Relaxed point defects in CdIn4Sb4S (R3m)

Each is one defect in a periodic cell, named by the atoms that it adds and removes. Nearby atoms may have rearranged, and its site needn't be the most stable one. Unless it was free, the lattice is the bulk crystal's, which may come from another functional.

In in place of one Sb atom (Cd7In29S7Sb27, charge -1, atomic moments summing to 0.6 μB), relaxed in r2SCAN+rVV10:
70
Lattice="-9.0944 -7.876 0 2.2736 -11.814 0 0 -2.6253 18.3531" pbc="T T T"
Cd -4.548 -15.743 0.003
Cd -6.825 -11.828 0.018
Cd -2.254 -11.794 0.022
Cd -9.083 -7.904 0.013
Cd -0.012 -7.863 0.009
Cd -2.302 -3.938 0.034
Cd -4.551 -7.875 0.053
S -6.82 -17.097 0.662
S -4.506 -13.112 0.683
S -0.043 -5.236 0.688
S 0.009 -13.121 0.762
S -6.814 -9.207 0.77
S -2.272 -9.181 0.776
S -4.568 -5.253 0.774
In -6.799 -16.946 3.172
In -4.597 -13.253 3.206
In 0.054 -5.358 3.218
In 0.051 -13.083 3.279
In -6.812 -9.228 3.294
In -2.3 -9.17 3.303
In -4.597 -5.233 3.301
Sb -2.232 -14.401 4.194
Sb -4.543 -10.587 4.196
Sb 0.039 -10.435 4.195
Sb -6.875 -6.574 4.195
Sb -2.309 -6.53 4.197
Sb 0 -2.684 4.19
In -6.834 -14.409 4.278
In -4.557 -18.339 7.028
In -6.819 -14.419 6.996
In -2.286 -14.44 7.023
In -4.573 -10.506 7.029
In 0 -10.459 7.031
In -2.261 -6.565 7.023
In 0.018 -2.625 7.02
Sb -6.817 -19.69 7.993
Sb -4.551 -15.735 8.041
Sb -2.265 -11.81 7.986
Sb -4.548 -7.874 7.984
Sb 0.02 -7.858 8.044
Sb -2.265 -3.938 7.991
Sb -6.819 -11.825 8.055
In -6.821 -19.677 10.821
In -2.273 -11.808 10.816
In -4.55 -7.869 10.817
In -2.269 -3.929 10.816
In -4.531 -15.753 10.851
In -6.822 -11.788 10.864
In -0.024 -7.878 10.853
Sb -6.816 -17.063 11.8
Sb -2.248 -17.071 11.809
Sb -4.535 -13.128 11.808
Sb 0.01 -13.128 11.791
Sb -6.815 -9.172 11.819
Sb -2.287 -9.202 11.818
Sb 0.005 -5.254 11.805
In -6.824 -17.055 14.628
In -2.268 -17.053 14.634
In -4.538 -13.119 14.637
In 0.008 -13.116 14.619
In -6.82 -9.183 14.645
In -2.291 -9.184 14.647
In -0.01 -5.254 14.628
Sb -4.537 -18.375 15.584
Sb -6.813 -14.439 15.591
Sb -2.25 -14.434 15.596
Sb -4.546 -10.511 15.626
Sb 0.003 -10.503 15.585
Sb -2.275 -6.567 15.607
Sb 0.007 -2.639 15.589

One interstitial Cd atom (Cd17In64S16Sb64, charge +2), relaxed in r2SCAN+rVV10:
161
Lattice="-18.1888 0 0 -9.0944 -15.752 0 -9.0944 5.2507 18.3531" pbc="T T T"
Cd -27.234 -15.738 0.024
Cd -22.74 -15.739 0.012
Cd -13.584 -15.738 0.019
Cd -18.27 -15.65 0.038
Cd -20.442 -11.894 0.029
Cd -24.994 -11.848 0.024
Cd -15.881 -11.822 0.025
Cd -11.34 -11.823 0.025
Cd -22.574 -8.196 0.045
Cd -18.113 -7.918 0.023
Cd -13.617 -7.893 0.024
Cd -9.077 -7.917 0.02
Cd -20.091 -3.911 0.039
Cd -15.83 -3.908 0.028
Cd -11.498 -3.903 0.033
S -6.773 -9.223 0.738
S -9.243 -5.222 0.749
S -2.213 -1.331 0.737
S -6.913 -1.197 0.746
S -22.724 -13.139 0.757
S -18.169 -13.107 0.78
S -13.614 -13.138 0.761
S -9.074 -13.132 0.758
S -20.334 -9.319 0.786
S -15.871 -9.212 0.77
S -11.343 -9.198 0.761
S -3.922 -5.609 0.823
S -18.006 -5.291 0.785
S -13.646 -5.269 0.778
S -15.892 -1.306 0.757
S -11.391 -1.294 0.753
In -27.267 -13.132 3.267
In -22.727 -13.132 3.267
In -18.175 -13.126 3.295
In -13.621 -13.135 3.271
In -24.986 -9.207 3.255
In -20.432 -9.206 3.301
In -15.892 -9.201 3.279
In -11.352 -9.2 3.271
In -22.706 -5.265 3.272
In -18.16 -5.271 3.3
In -13.634 -5.261 3.293
In -9.109 -5.227 3.285
In -20.429 -1.319 3.254
In -15.901 -1.319 3.267
In -11.374 -1.303 3.263
In -6.841 -1.308 3.281
Sb -11.349 -14.452 4.208
Sb -24.997 -14.448 4.212
Sb -20.453 -14.438 4.218
Sb -15.896 -14.439 4.222
Sb -22.719 -10.511 4.219
Sb -18.158 -10.508 4.243
Sb -13.621 -10.514 4.223
Sb -9.074 -10.507 4.208
Sb -20.44 -6.578 4.242
Sb -15.893 -6.586 4.242
Sb -11.359 -6.579 4.223
Sb -6.819 -6.565 4.159
Sb -18.169 -2.638 4.216
Sb -13.631 -2.632 4.215
Sb -9.106 -2.612 4.232
Sb -4.539 -2.622 4.159
In -27.286 -10.493 7.035
In -22.742 -10.495 7.049
In -13.648 -10.495 7.049
In -25.007 -6.554 7.002
In -11.369 -6.563 7.049
In -22.739 -2.627 7.001
In -18.192 -2.621 7.047
In -13.645 -2.623 7.041
In -20.467 1.313 7.035
In -15.92 1.318 7.039
In -11.371 1.32 7.044
In -6.819 1.319 7.049
In -18.185 -10.499 7.067
In -20.446 -6.569 7.067
In -15.911 -6.566 7.065
In -9.101 -2.617 7.064
Sb -29.558 -11.813 7.994
Sb -25.016 -11.811 8.005
Sb -20.466 -11.809 8.008
Sb -15.913 -11.814 8.021
Sb -27.273 -7.868 7.993
Sb -22.741 -7.867 7.998
Sb -18.177 -7.879 8.035
Sb -13.636 -7.875 8.021
Sb -25.006 -3.937 7.99
Sb -20.469 -3.933 7.997
Sb -15.915 -3.936 8.007
Sb -11.375 -3.938 8.01
Sb -22.736 -0.009 7.994
Sb -18.191 0.006 8.005
Sb -13.644 0.002 7.996
Sb -9.097 0.011 8.011
In -29.577 -11.8 10.816
In -25.016 -11.785 10.829
In -20.463 -11.791 10.829
In -15.925 -11.804 10.843
In -27.288 -7.862 10.821
In -22.741 -7.859 10.825
In -13.649 -7.866 10.843
In -25.007 -3.934 10.822
In -20.475 -3.933 10.824
In -15.927 -3.944 10.828
In -11.361 -3.939 10.832
In -22.747 0.004 10.821
In -18.212 -0.005 10.829
In -13.633 0 10.815
In -9.086 0.003 10.834
In -18.187 -7.869 10.857
Sb -29.558 -9.179 11.787
Sb -25.013 -9.169 11.797
Sb -20.471 -9.175 11.803
Sb -15.914 -9.184 11.813
Sb -27.277 -5.245 11.8
Sb -22.739 -5.243 11.806
Sb -18.2 -5.239 11.804
Sb -13.643 -5.233 11.8
Sb -25.008 -1.314 11.801
Sb -20.477 -1.312 11.8
Sb -15.915 -1.307 11.759
Sb -11.365 -1.31 11.782
Sb -22.744 2.627 11.789
Sb -18.197 2.633 11.765
Sb -13.646 2.629 11.761
Sb -9.109 2.628 11.798
In -29.596 -9.157 14.605
In -20.464 -9.161 14.623
In -15.916 -9.182 14.631
In -25.018 -9.147 14.615
In -18.208 -5.256 14.624
In -13.657 -5.314 14.615
In -27.282 -5.242 14.623
In -22.74 -5.234 14.63
In -15.997 -1.377 14.565
In -25.017 -1.308 14.626
In -20.493 -1.3 14.62
In -11.346 -1.322 14.596
In -22.791 2.645 14.607
In -13.631 2.731 14.567
In -9.056 2.684 14.611
In -18.424 2.781 14.562
Sb -16.008 1.363 15.451
Sb -31.838 -10.495 15.593
Sb -22.748 -10.451 15.609
Sb -18.2 -10.472 15.608
Sb -27.303 -10.415 15.617
Sb -20.475 -6.551 15.607
Sb -15.939 -6.559 15.607
Sb -29.552 -6.547 15.607
Sb -25.011 -6.541 15.606
Sb -27.282 -2.624 15.607
Sb -22.748 -2.615 15.605
Sb -18.237 -2.633 15.61
Sb -13.654 -2.617 15.595
Sb -25.031 1.31 15.607
Sb -20.536 1.316 15.611
Sb -11.38 1.325 15.593
Cd -13.887 0.147 16.873
Cd -16.662 1.743 18.154

Sb in place of one In atom (Cd16In63S16Sb65, charge +2), relaxed in r2SCAN+rVV10:
160
Lattice="-18.1888 0 0 -9.0944 -15.752 0 -9.0944 5.2507 18.3531" pbc="T T T"
Cd -25.006 -11.808 0.026
Cd -11.373 -11.807 0.025
Cd -22.746 -7.873 0.043
Cd -13.632 -7.869 0.042
Cd -9.095 -7.872 0.025
Cd -20.464 -3.95 0.028
Cd -15.906 -3.945 0.023
Cd -11.36 -3.939 0.026
Cd -6.822 -3.943 0.026
Cd -18.186 -0.002 0.026
Cd -13.627 0.002 0.024
Cd -9.089 -0.011 0.043
Cd -4.552 -0.003 0.03
Cd -20.427 -11.79 0.068
Cd -15.953 -11.799 0.069
Cd -18.184 -7.917 0.064
S -22.702 -13.106 0.727
S -13.674 -13.112 0.728
S -9.095 -13.121 0.743
S -18.184 -5.291 0.726
S -15.902 -1.317 0.741
S -2.277 -1.323 0.743
S -18.189 -13.123 0.756
S -20.457 -9.192 0.754
S -15.919 -9.194 0.753
S -11.37 -9.186 0.753
S -6.822 -9.188 0.754
S -13.635 -5.253 0.754
S -9.092 -5.253 0.754
S -4.548 -5.258 0.754
S -11.358 -1.314 0.753
S -6.82 -1.318 0.754
In -22.729 -13.124 3.245
In -13.646 -13.126 3.246
In -18.183 -5.259 3.245
In -27.282 -13.124 3.252
In -18.189 -13.13 3.281
In -25.011 -9.192 3.263
In -20.461 -9.187 3.28
In -15.912 -9.19 3.279
In -11.363 -9.19 3.263
In -22.734 -5.251 3.264
In -9.091 -5.253 3.26
In -13.636 -5.249 3.263
In -20.461 -1.318 3.253
In -15.906 -1.316 3.251
In -11.364 -1.317 3.262
In -6.814 -1.318 3.264
Sb -25.005 -14.438 4.185
Sb -20.466 -14.443 4.204
Sb -15.911 -14.443 4.205
Sb -11.369 -14.44 4.185
Sb -22.737 -10.504 4.204
Sb -18.187 -10.502 4.215
Sb -13.636 -10.506 4.204
Sb -9.093 -10.501 4.215
Sb -20.457 -6.558 4.205
Sb -15.911 -6.56 4.204
Sb -11.364 -6.564 4.208
Sb -6.819 -6.565 4.206
Sb -18.183 -2.63 4.185
Sb -13.636 -2.626 4.213
Sb -9.09 -2.628 4.207
Sb -4.544 -2.628 4.215
In -27.287 -10.498 7.044
In -22.739 -10.507 7.033
In -18.191 -10.5 7.045
In -13.642 -10.508 7.033
In -25.005 -6.567 7.031
In -20.457 -6.556 7.033
In -15.922 -6.557 7.033
In -11.374 -6.566 7.033
In -22.739 -2.625 7.043
In -18.191 -2.622 7.014
In -13.643 -2.624 7.042
In -9.097 -2.62 7.032
In -20.463 1.311 7.013
In -15.921 1.313 7.012
In -11.379 1.316 7.032
In -6.818 1.315 7.033
Sb -29.558 -11.82 7.997
Sb -25.013 -11.817 7.996
Sb -20.466 -11.813 8.003
Sb -15.915 -11.814 8.003
Sb -27.284 -7.861 8.016
Sb -22.731 -7.877 7.992
Sb -18.19 -7.872 8.004
Sb -13.648 -7.877 7.991
Sb -25.022 -3.945 8.012
Sb -20.46 -3.932 7.997
Sb -15.922 -3.932 7.996
Sb -11.361 -3.943 8.014
Sb -22.734 0.003 7.996
Sb -18.192 0.002 7.986
Sb -13.652 0.005 7.995
Sb -9.099 0.005 7.989
In -29.552 -11.845 10.819
In -25.007 -11.841 10.819
In -20.464 -11.817 10.827
In -15.908 -11.817 10.828
In -27.277 -7.947 10.843
In -22.705 -7.888 10.813
In -18.182 -7.87 10.828
In -13.655 -7.891 10.812
In -24.944 -3.907 10.838
In -20.435 -3.924 10.821
In -15.937 -3.925 10.818
In -11.432 -3.901 10.841
In -22.713 0.013 10.819
In -18.189 -0.001 10.814
In -13.67 0.014 10.816
In -9.096 0.022 10.81
Sb -29.573 -9.209 11.78
Sb -24.977 -9.205 11.78
Sb -20.445 -9.194 11.804
Sb -15.917 -9.194 11.803
Sb -22.705 -5.262 11.784
Sb -18.186 -5.252 11.813
Sb -13.669 -5.264 11.779
Sb -27.283 -5.25 11.762
Sb -25.007 -1.286 11.775
Sb -20.458 -1.309 11.803
Sb -15.922 -1.311 11.802
Sb -11.377 -1.281 11.777
Sb -22.735 2.626 11.811
Sb -18.184 2.618 11.804
Sb -13.637 2.627 11.811
Sb -9.092 2.634 11.8
In -29.51 -9.257 14.588
In -25.013 -9.257 14.587
In -20.443 -9.187 14.625
In -15.909 -9.2 14.625
Sb -27.278 -5.247 14.63
In -22.692 -5.19 14.592
In -18.189 -5.245 14.638
In -13.686 -5.21 14.587
In -24.953 -1.297 14.583
In -20.447 -1.297 14.624
In -15.939 -1.309 14.624
In -11.453 -1.307 14.584
In -22.724 2.625 14.636
In -18.181 2.6 14.625
In -13.648 2.617 14.635
In -9.095 2.627 14.622
Sb -31.814 -10.483 15.603
Sb -27.262 -10.528 15.62
Sb -22.716 -10.491 15.607
Sb -18.18 -10.505 15.605
Sb -29.59 -6.59 15.593
Sb -24.965 -6.591 15.595
Sb -20.473 -6.567 15.603
Sb -15.906 -6.578 15.604
Sb -27.296 -2.571 15.591
Sb -22.724 -2.604 15.617
Sb -18.195 -2.626 15.605
Sb -13.671 -2.625 15.618
Sb -25.017 1.315 15.6
Sb -20.459 1.317 15.607
Sb -15.911 1.306 15.607
Sb -11.355 1.303 15.605

In in place of one Cd atom (Cd15In65S16Sb64, charge +1), relaxed in r2SCAN+rVV10:
160
Lattice="-18.1888 0 0 -9.0944 -15.752 0 -9.0944 5.2507 18.3531" pbc="T T T"
Cd -22.704 -15.703 0.002
Cd -24.955 -11.812 0.005
Cd -20.447 -11.801 0.016
Cd -15.939 -11.802 0.015
Cd -11.434 -11.809 0.002
Cd -22.732 -7.873 0.019
Cd -18.191 -7.893 0.015
Cd -13.645 -7.881 0.02
Cd -9.095 -7.881 0.019
Cd -20.432 -3.973 0.007
Cd -15.936 -3.995 0.002
Cd -11.37 -3.94 0.019
Cd -6.82 -3.939 0.019
Cd -9.103 0.003 0.019
S -9.093 -13.232 0.727
S -16 -1.267 0.73
S -2.186 -1.269 0.729
S -22.719 -13.117 0.767
S -18.193 -13.127 0.758
S -13.668 -13.117 0.768
S -20.462 -9.188 0.758
S -15.918 -9.19 0.758
S -11.372 -9.201 0.754
S -6.817 -9.199 0.752
S -18.187 -5.271 0.766
S -13.65 -5.253 0.754
S -9.095 -5.255 0.751
S -4.536 -5.244 0.751
S -11.378 -1.31 0.754
S -6.823 -1.309 0.755
In -27.282 -13.158 3.268
In -22.723 -13.119 3.279
In -18.191 -13.125 3.264
In -13.659 -13.121 3.28
In -25.004 -9.19 3.26
In -20.459 -9.189 3.264
In -15.917 -9.191 3.264
In -11.371 -9.193 3.261
In -22.73 -5.253 3.258
In -18.186 -5.266 3.277
In -13.642 -5.257 3.262
In -9.093 -5.254 3.257
In -20.438 -1.3 3.271
In -15.94 -1.301 3.271
In -11.369 -1.31 3.262
In -6.826 -1.312 3.263
Sb -24.999 -14.436 4.222
Sb -20.458 -14.442 4.222
Sb -15.925 -14.443 4.222
Sb -11.38 -14.433 4.22
Sb -22.733 -10.495 4.221
Sb -18.188 -10.502 4.215
Sb -13.643 -10.498 4.22
Sb -9.092 -10.518 4.183
Sb -20.464 -6.567 4.22
Sb -15.91 -6.569 4.221
Sb -11.366 -6.567 4.207
Sb -6.816 -6.563 4.206
Sb -18.189 -2.639 4.225
Sb -13.654 -2.622 4.186
Sb -9.098 -2.629 4.209
Sb -4.536 -2.619 4.185
In -27.287 -10.508 7.021
In -22.741 -10.498 7.049
In -18.194 -10.5 7.043
In -13.646 -10.499 7.049
In -25.013 -6.561 7.035
In -20.468 -6.562 7.049
In -15.919 -6.563 7.05
In -11.371 -6.562 7.037
In -22.734 -2.62 7.022
In -13.653 -2.621 7.024
In -9.1 -2.626 7.039
In -18.193 -2.625 7.056
In -20.468 1.315 7.052
In -15.919 1.314 7.054
In -11.372 1.313 7.051
In -6.826 1.313 7.051
Sb -29.557 -11.81 8.008
Sb -25.016 -11.81 8.009
Sb -20.466 -11.812 8.014
Sb -15.92 -11.812 8.013
Sb -27.286 -7.881 7.994
Sb -22.742 -7.873 8.014
Sb -18.193 -7.876 8.014
Sb -13.643 -7.874 8.013
Sb -25.008 -3.933 7.996
Sb -20.47 -3.935 8.01
Sb -15.916 -3.937 8.011
Sb -11.379 -3.935 7.997
Sb -22.74 -0.002 8.009
Sb -18.193 0.002 8.012
Sb -13.645 -0.003 8.01
Sb -9.099 -0.002 8.014
In -29.552 -11.811 10.837
In -25.014 -11.81 10.837
In -20.467 -11.817 10.841
In -15.909 -11.818 10.84
In -27.284 -7.876 10.826
In -22.742 -7.872 10.842
In -18.19 -7.87 10.841
In -13.637 -7.872 10.84
In -25.01 -3.938 10.827
In -20.467 -3.936 10.839
In -15.911 -3.935 10.84
In -11.371 -3.937 10.828
In -22.735 -0.005 10.838
In -18.189 0.001 10.841
In -13.642 -0.005 10.839
In -9.095 -0.007 10.842
Sb -29.554 -9.186 11.805
Sb -25.013 -9.186 11.805
Sb -20.463 -9.189 11.806
Sb -15.916 -9.189 11.804
Sb -27.285 -5.25 11.791
Sb -22.739 -5.248 11.806
Sb -18.189 -5.246 11.803
Sb -13.639 -5.249 11.807
Sb -25.008 -1.316 11.806
Sb -20.461 -1.313 11.808
Sb -15.916 -1.312 11.808
Sb -11.369 -1.315 11.807
Sb -22.73 2.622 11.802
Sb -18.188 2.626 11.807
Sb -13.646 2.624 11.802
Sb -9.094 2.626 11.804
In -29.546 -9.179 14.631
In -25.025 -9.18 14.631
In -20.517 -9.157 14.631
In -15.863 -9.157 14.628
In -27.287 -5.25 14.619
In -22.752 -5.244 14.632
In -18.189 -5.233 14.627
In -13.631 -5.242 14.633
In -25.012 -1.33 14.631
In -20.465 -1.315 14.634
In -15.915 -1.312 14.634
In -11.369 -1.328 14.633
In -22.722 2.615 14.627
In -18.19 2.629 14.633
In -13.656 2.615 14.626
In -9.096 2.56 14.628
Sb -18.19 -10.504 15.496
Sb -31.816 -10.512 15.592
Sb -27.285 -10.501 15.601
Sb -22.753 -10.511 15.589
Sb -29.555 -6.559 15.597
Sb -25.017 -6.56 15.596
Sb -20.464 -6.544 15.592
Sb -15.918 -6.545 15.593
Sb -27.286 -2.63 15.597
Sb -22.736 -2.625 15.602
Sb -18.19 -2.618 15.602
Sb -13.645 -2.623 15.601
Sb -24.994 1.303 15.592
Sb -20.457 1.309 15.601
Sb -15.922 1.311 15.601
Sb -11.385 1.304 15.595
In -18.189 -10.509 18.29
Cd -22.795 -10.45 18.351

S in place of one Sb atom (Cd16In64S17Sb63, charge +1), relaxed in r2SCAN+rVV10:
160
Lattice="-18.1888 0 0 -9.0944 -15.752 0 -9.0944 5.2507 18.3531" pbc="T T T"
Cd -22.719 -15.734 0.015
Cd -18.19 -15.746 0.005
Cd -13.658 -15.739 0.019
Cd -24.986 -11.808 0.015
Cd -20.453 -11.806 0.016
Cd -15.925 -11.81 0.016
Cd -11.391 -11.812 0.015
Cd -22.731 -7.877 0.004
Cd -18.187 -7.885 0.016
Cd -13.646 -7.879 0.006
Cd -9.095 -7.875 0.025
Cd -20.454 -3.96 0.013
Cd -15.918 -3.958 0.014
Cd -11.365 -3.936 0.026
Cd -6.821 -3.938 0.025
S -9.095 -13.186 0.663
S -18.191 -13.127 0.75
S -11.372 -9.197 0.745
S -6.818 -9.194 0.747
S -18.185 -5.258 0.75
S -13.644 -5.251 0.746
S -4.54 -5.252 0.746
S -15.962 -1.284 0.669
S -11.37 -1.306 0.748
S -6.82 -1.309 0.745
S -2.225 -1.289 0.669
S -22.728 -13.121 0.751
S -13.651 -13.128 0.752
S -20.461 -9.187 0.751
S -15.915 -9.192 0.751
S -9.094 -5.251 0.78
In -27.278 -13.158 3.197
In -20.434 -1.307 3.202
In -15.938 -1.299 3.201
In -22.723 -13.124 3.263
In -18.185 -13.132 3.258
In -13.644 -13.13 3.264
In -25.005 -9.188 3.258
In -20.456 -9.191 3.259
In -15.908 -9.195 3.259
In -11.362 -9.19 3.256
In -22.732 -5.256 3.257
In -18.179 -5.263 3.262
In -13.63 -5.256 3.257
In -9.089 -5.254 3.292
In -11.362 -1.32 3.258
In -6.822 -1.321 3.256
Sb -25.004 -14.441 4.189
Sb -20.453 -14.449 4.213
Sb -15.915 -14.449 4.21
Sb -11.36 -14.447 4.188
Sb -22.73 -10.499 4.213
Sb -18.182 -10.508 4.207
Sb -13.633 -10.505 4.211
Sb -9.089 -10.53 4.169
Sb -20.458 -6.569 4.212
Sb -15.9 -6.572 4.212
Sb -11.365 -6.574 4.231
Sb -6.808 -6.57 4.231
Sb -18.183 -2.63 4.19
Sb -13.66 -2.618 4.17
Sb -9.09 -2.625 4.234
Sb -4.525 -2.619 4.172
In -27.286 -10.508 7.004
In -22.742 -10.49 7.042
In -18.194 -10.5 7.036
In -13.644 -10.492 7.04
In -20.474 -6.562 7.041
In -15.91 -6.567 7.042
In -22.735 -2.618 7.006
In -18.193 -2.622 7.025
In -13.653 -2.621 7.005
In -20.466 1.316 7.023
In -15.92 1.314 7.025
In -11.367 1.308 7.042
In -6.832 1.311 7.04
In -25.003 -6.566 7.067
In -11.38 -6.569 7.066
In -9.1 -2.609 7.069
Sb -29.557 -11.812 7.997
Sb -25.015 -11.813 7.996
Sb -20.467 -11.814 8
Sb -15.918 -11.813 8
Sb -27.284 -7.89 8.003
Sb -22.727 -7.88 8.049
Sb -18.192 -7.874 7.998
Sb -13.653 -7.884 8.049
Sb -25.003 -3.93 8.003
Sb -20.468 -3.934 7.997
Sb -15.917 -3.937 7.995
Sb -11.382 -3.933 8.001
Sb -22.739 0.001 7.995
Sb -18.192 0.001 7.998
Sb -13.646 -0.004 7.997
Sb -9.097 0.016 8.052
In -29.549 -11.814 10.828
In -25.009 -11.816 10.827
In -20.469 -11.823 10.823
In -15.905 -11.817 10.824
In -27.277 -7.882 10.835
In -18.186 -7.87 10.821
In -25.009 -3.934 10.833
In -20.464 -3.934 10.828
In -15.921 -3.938 10.826
In -11.374 -3.938 10.832
In -22.73 0.003 10.826
In -18.189 0.001 10.83
In -13.644 -0.007 10.828
In -22.714 -7.886 10.892
In -13.653 -7.891 10.891
In -9.091 0.026 10.894
Sb -29.549 -9.197 11.814
Sb -25.002 -9.198 11.816
Sb -20.415 -9.219 11.832
Sb -15.953 -9.214 11.834
Sb -27.284 -5.252 11.791
Sb -18.192 -5.252 11.798
Sb -13.649 -5.252 11.809
Sb -22.732 -5.249 11.81
Sb -25 -1.308 11.811
Sb -20.461 -1.313 11.803
Sb -15.916 -1.316 11.803
Sb -11.368 -1.312 11.811
Sb -22.728 2.627 11.798
Sb -18.184 2.624 11.805
Sb -13.641 2.618 11.795
Sb -9.09 2.679 11.838
In -29.583 -9.189 14.64
In -24.974 -9.195 14.643
In -27.287 -5.252 14.618
In -22.729 -5.275 14.635
In -13.66 -5.28 14.634
In -18.196 -5.232 14.624
In -25.024 -1.287 14.637
In -20.469 -1.314 14.633
In -15.913 -1.32 14.631
In -11.353 -1.29 14.637
In -22.712 2.62 14.623
In -18.181 2.632 14.634
In -13.655 2.61 14.619
In -20.372 -9.24 14.662
In -16.007 -9.239 14.663
In -9.09 2.736 14.669
Sb -31.879 -10.515 15.6
Sb -27.28 -10.496 15.589
Sb -22.678 -10.531 15.603
S -18.193 -10.5 15.566
Sb -29.56 -6.566 15.596
Sb -25.011 -6.567 15.595
Sb -20.427 -6.599 15.599
Sb -15.963 -6.599 15.599
Sb -27.282 -2.627 15.595
Sb -22.742 -2.629 15.588
Sb -18.19 -2.619 15.603
Sb -13.634 -2.632 15.586
Sb -20.449 1.31 15.604
Sb -15.915 1.305 15.603
Sb -25.011 1.368 15.598
Sb -11.351 1.365 15.598
Cd -18.19 -10.504 18.249

Sb in place of one S atom (Cd16In64S15Sb65, charge -1), relaxed in r2SCAN+rVV10:
160
Lattice="-18.1888 0 0 -9.0944 -15.752 0 -9.0944 5.2507 18.3531" pbc="T T T"
Cd -22.75 -15.735 0.015
Cd -18.183 -15.745 0.017
Cd -13.616 -15.732 0.015
Cd -25 -11.847 0.014
Cd -20.457 -11.816 0.018
Cd -15.915 -11.811 0.018
Cd -11.377 -11.844 0.014
Cd -9.092 -8.002 0.023
Cd -22.728 -7.885 0.017
Cd -18.189 -7.881 0.017
Cd -13.648 -7.879 0.016
Cd -20.436 -3.936 0.015
Cd -15.944 -3.93 0.014
Cd -11.47 -3.888 0.024
Cd -6.727 -3.872 0.029
Cd -18.187 -0.003 0.019
Sb -9.094 -5.259 0.645
S -22.728 -13.128 0.762
S -18.185 -13.121 0.758
S -13.646 -13.126 0.763
S -9.094 -13.14 0.757
S -11.413 -9.258 0.756
S -6.776 -9.262 0.757
S -20.454 -9.198 0.759
S -15.921 -9.193 0.759
S -18.188 -5.26 0.762
S -13.72 -5.255 0.756
S -4.467 -5.263 0.755
S -15.921 -1.309 0.758
S -2.262 -1.313 0.758
S -11.397 -1.247 0.755
S -6.78 -1.243 0.759
In -27.282 -13.125 3.265
In -22.729 -13.125 3.27
In -18.185 -13.134 3.266
In -13.643 -13.125 3.271
In -25.011 -9.171 3.259
In -20.464 -9.189 3.267
In -15.909 -9.187 3.266
In -11.368 -9.171 3.258
In -22.753 -5.265 3.256
In -18.188 -5.257 3.27
In -13.625 -5.26 3.259
In -20.463 -1.317 3.266
In -15.908 -1.316 3.266
In -11.347 -1.323 3.258
In -6.83 -1.322 3.263
In -9.095 -5.247 3.359
Sb -25.008 -14.44 4.214
Sb -20.46 -14.447 4.216
Sb -15.912 -14.446 4.218
Sb -11.366 -14.442 4.215
Sb -22.742 -10.497 4.216
Sb -18.186 -10.504 4.195
Sb -13.635 -10.499 4.217
Sb -9.096 -10.496 4.204
Sb -20.468 -6.562 4.216
Sb -15.909 -6.56 4.217
Sb -18.185 -2.626 4.214
Sb -13.632 -2.629 4.206
Sb -4.549 -2.633 4.205
Sb -11.378 -6.57 4.278
Sb -6.812 -6.57 4.279
Sb -9.089 -2.61 4.282
In -27.287 -10.494 7.032
In -22.742 -10.501 7.041
In -18.192 -10.502 7.017
In -13.642 -10.501 7.043
In -20.466 -6.56 7.041
In -15.915 -6.561 7.043
In -22.744 -2.63 7.033
In -18.191 -2.625 7.043
In -13.638 -2.627 7.034
In -20.465 1.313 7.044
In -15.918 1.314 7.043
In -11.371 1.31 7.042
In -6.821 1.311 7.044
In -24.984 -6.58 7.085
In -11.395 -6.578 7.084
In -9.096 -2.595 7.088
Sb -29.554 -11.812 8.009
Sb -25.019 -11.811 8.008
Sb -20.462 -11.811 7.992
Sb -15.923 -11.81 7.993
Sb -27.285 -7.876 8.025
Sb -22.716 -7.888 8.046
Sb -18.191 -7.88 7.991
Sb -13.663 -7.888 8.046
Sb -25.012 -3.939 8.026
Sb -20.468 -3.934 8.009
Sb -15.914 -3.933 8.011
Sb -11.371 -3.937 8.026
Sb -22.737 -0.006 8.009
Sb -18.191 0.001 8.013
Sb -13.646 -0.004 8.009
Sb -9.095 0.025 8.047
In -29.546 -11.815 10.838
In -25.018 -11.814 10.837
In -20.451 -11.809 10.816
In -15.926 -11.808 10.816
In -18.186 -7.889 10.815
In -20.465 -3.93 10.839
In -15.908 -3.93 10.841
In -22.729 -0.009 10.838
In -18.186 -0.001 10.843
In -13.644 -0.007 10.839
In -27.281 -7.88 10.85
In -22.727 -7.88 10.866
In -13.645 -7.882 10.867
In -25.005 -3.937 10.851
In -11.368 -3.937 10.851
In -9.092 0.008 10.868
Sb -29.553 -9.193 11.82
Sb -25.008 -9.192 11.819
Sb -20.45 -9.194 11.813
Sb -15.922 -9.195 11.813
Sb -27.281 -5.251 11.815
Sb -18.187 -5.265 11.76
Sb -13.641 -5.25 11.819
Sb -22.732 -5.249 11.82
Sb -25.005 -1.311 11.819
Sb -20.457 -1.311 11.821
Sb -15.915 -1.31 11.823
Sb -11.368 -1.312 11.819
Sb -22.747 2.633 11.757
Sb -18.187 2.621 11.82
Sb -13.63 2.634 11.761
Sb -9.093 2.637 11.814
In -29.553 -9.196 14.649
In -25.006 -9.195 14.648
In -20.459 -9.19 14.637
In -15.913 -9.191 14.638
In -27.282 -5.252 14.644
In -18.188 -5.273 14.576
In -22.73 -5.246 14.649
In -13.645 -5.249 14.648
In -25.004 -1.31 14.648
In -11.374 -1.311 14.648
In -22.751 2.633 14.575
In -13.624 2.635 14.578
In -9.094 2.626 14.639
In -20.436 -1.299 14.659
In -15.938 -1.299 14.661
In -18.184 2.6 14.658
Sb -31.834 -10.509 15.592
Sb -27.278 -10.511 15.598
Sb -22.727 -10.507 15.593
Sb -18.188 -10.501 15.602
Sb -29.557 -6.565 15.599
Sb -25.007 -6.563 15.599
Sb -20.454 -6.567 15.593
Sb -15.923 -6.567 15.592
Sb -18.187 -2.689 15.579
Sb -27.284 -2.624 15.598
Sb -22.725 -2.617 15.597
Sb -13.651 -2.62 15.598
Sb -25.008 1.323 15.592
Sb -20.51 1.345 15.579
Sb -15.862 1.344 15.584
Sb -11.37 1.321 15.592
